Relaxed surfaces of Cu2ZnGeS4 (I-42m)

Miller indices refer to the conventional cell with roughly a = 5.3 Å, c = 10.6 Å. A slab's termination, or an adsorbate's site, needn't be the most stable one. Unless it was free, the lattice is the bulk crystal's, which may come from another functional.

A (001) slab (6 Cu, 3 Ge, 12 S and 3 Zn atoms), relaxed in r2SCAN:
24
Lattice="5.2808 0 0 0 5.2808 0 0 0 30.0761" pbc="T T F"
Cu 0 2.64 8.055
S 1.407 1.106 8.336
S 3.874 4.175 8.336
Ge 0 0 9.726
Zn 2.64 2.64 9.681
S 4.008 1.292 11.078
S 1.273 3.989 11.078
Cu 2.64 0 12.368
Cu 0 2.64 12.394
S 1.364 1.358 13.69
S 3.916 3.922 13.69
Zn 0 0 15.038
Ge 2.64 2.64 15.038
S 3.916 1.358 16.387
S 1.364 3.922 16.387
Cu 2.64 0 17.708
Cu 0 2.64 17.682
S 1.273 1.292 18.999
S 4.008 3.989 18.999
Ge 0 0 20.35
Zn 2.64 2.64 20.395
S 3.874 1.106 21.74
S 1.407 4.175 21.74
Cu 0 2.64 22.021

A (001) slab (6 Cu, 3 Ge, 12 S and 3 Zn atoms), relaxed in r2SCAN with the first 8 atoms held:
24
Lattice="5.2808 0 0 0 5.2808 0 0 0 28.7687" pbc="T T F"
Cu 2.64 0 12.382
Cu 0 2.64 12.382
S 1.279 1.279 13.689
S 4.002 4.002 13.689
Ge 0 0 15.038
Zn 2.64 2.64 15.038
S 4.002 1.279 16.387
S 1.279 4.002 16.387
Cu 2.64 0 7.3
Cu 0 2.64 7.3
S 1.199 1.199 8.141
S 4.082 4.082 8.141
Ge 2.64 2.64 9.616
Zn 0 0 9.791
S 3.929 1.352 11.068
S 1.352 3.929 11.068
Cu 2.64 0 17.749
Cu 0 2.64 17.749
S 1.361 1.361 18.995
S 3.919 3.919 18.995
Ge 2.64 2.64 20.438
Zn 0 0 20.456
S 3.902 1.379 21.693
S 1.379 3.902 21.693

A (112) slab (8 Cu, 4 Ge, 16 S and 4 Zn atoms), relaxed in r2SCAN with the first 16 atoms held:
32
Lattice="6.4932 0 0 0 7.4682 0 0 0 24.1041" pbc="T T F"
Ge 4.346 0 10.125
Cu 1.099 1.867 10.125
Zn 4.346 3.734 10.125
Cu 1.099 5.601 10.125
S 2.202 0 10.829
S 5.449 1.809 10.9
S 2.135 3.734 10.924
S 5.449 5.659 10.9
Zn 2.198 0 13.18
Cu 5.445 1.867 13.18
Ge 2.198 3.734 13.18
Cu 5.445 5.601 13.18
S 0.055 3.734 13.884
S 6.481 0 13.979
S 3.302 1.925 13.955
S 3.302 5.543 13.955
Ge 6.459 3.734 6.557
Zn 0.081 0 7.645
Cu 3.228 1.928 7.617
Cu 3.228 5.541 7.617
S 4.285 0 7.846
S 1.061 1.99 7.789
S 4.439 3.734 7.783
S 1.061 5.479 7.789
Ge 0.046 0 16.283
Cu 3.325 1.876 16.328
Zn 0.005 3.734 16.338
Cu 3.325 5.592 16.328
S 4.417 0 16.989
S 1.128 1.794 17.045
S 4.326 3.734 17.005
S 1.128 5.674 17.045

A (102) slab (12 Cu, 6 Ge, 24 S and 6 Zn atoms), relaxed in r2SCAN:
48
Lattice="5.2808 0 0 0 14.9806 0 0 0 23.5902" pbc="T T F"
S 1.345 1.978 6.788
S 1.168 9.429 6.803
S 1.339 5.719 7.078
S 1.373 13.14 7.114
Zn 0.32 0.194 7.565
Cu 0.425 3.787 7.596
Cu 0.259 11.262 7.602
Ge 0.465 7.62 7.773
Cu 2.406 1.881 8.772
Cu 2.339 9.341 8.77
S 3.811 0.039 9.042
S 3.983 3.631 9.043
Zn 2.653 5.499 9.004
S 3.874 7.583 8.965
S 3.793 11.206 8.952
Ge 2.591 13.127 8.963
Cu 5.22 0.04 10.848
S 1.263 1.911 10.809
Cu 5.221 7.498 10.809
S 1.293 9.353 10.837
Zn 5.211 11.283 10.847
S 1.307 13.18 10.837
Ge 5.247 3.74 10.905
S 1.238 5.618 10.913
Zn 2.571 1.88 12.744
S 3.878 7.545 12.677
Ge 2.607 9.424 12.685
Cu 2.58 13.123 12.743
S 3.933 3.81 12.753
Cu 2.58 5.665 12.781
S 3.904 11.252 12.781
S 3.948 14.964 12.753
S 1.343 9.532 14.547
S 1.171 13.124 14.548
Ge 5.231 0.036 14.628
S 1.153 1.957 14.638
S 1.233 5.58 14.625
Zn 0.012 7.664 14.586
Cu 4.98 3.822 14.82
Cu 5.046 11.282 14.819
Ge 3.105 5.543 15.817
Cu 2.9 1.901 15.988
Cu 3.065 9.376 15.995
Zn 2.96 12.969 16.025
S 4.013 0.024 16.476
S 3.979 7.444 16.512
S 3.808 3.734 16.787
S 3.985 11.185 16.802

A (110) slab (6 Cu, 3 Ge, 12 S and 3 Zn atoms), relaxed in r2SCAN with the first 8 atoms held:
24
Lattice="6.4932 0 0 -2.1983 6.1097 0 0 0 23.5335" pbc="T T F"
Ge 0 0 10.804
S 2.143 0.704 10.804
Zn 2.147 3.055 10.804
S 4.358 3.854 10.804
S 5.39 0.776 12.613
Cu 3.247 0 12.671
Cu -1.099 3.055 12.671
S 1.044 3.83 12.729
Ge 2.114 3.079 6.873
S 2.32 0.766 6.977
S 4.36 3.667 6.977
Zn -1.814 5.839 7.485
Cu -1.064 3.093 8.901
S 1.086 3.801 8.881
Cu 1.024 6.064 8.901
S 5.407 0.763 8.986
S 2.163 0.815 14.517
S 4.261 3.798 14.517
Ge 2.114 3.078 14.586
Zn 6.403 0.064 14.685
Cu -0.869 2.767 15.947
Cu 1.397 5.991 15.947
S 1.068 3.814 16.385
S 5.492 0.704 16.642
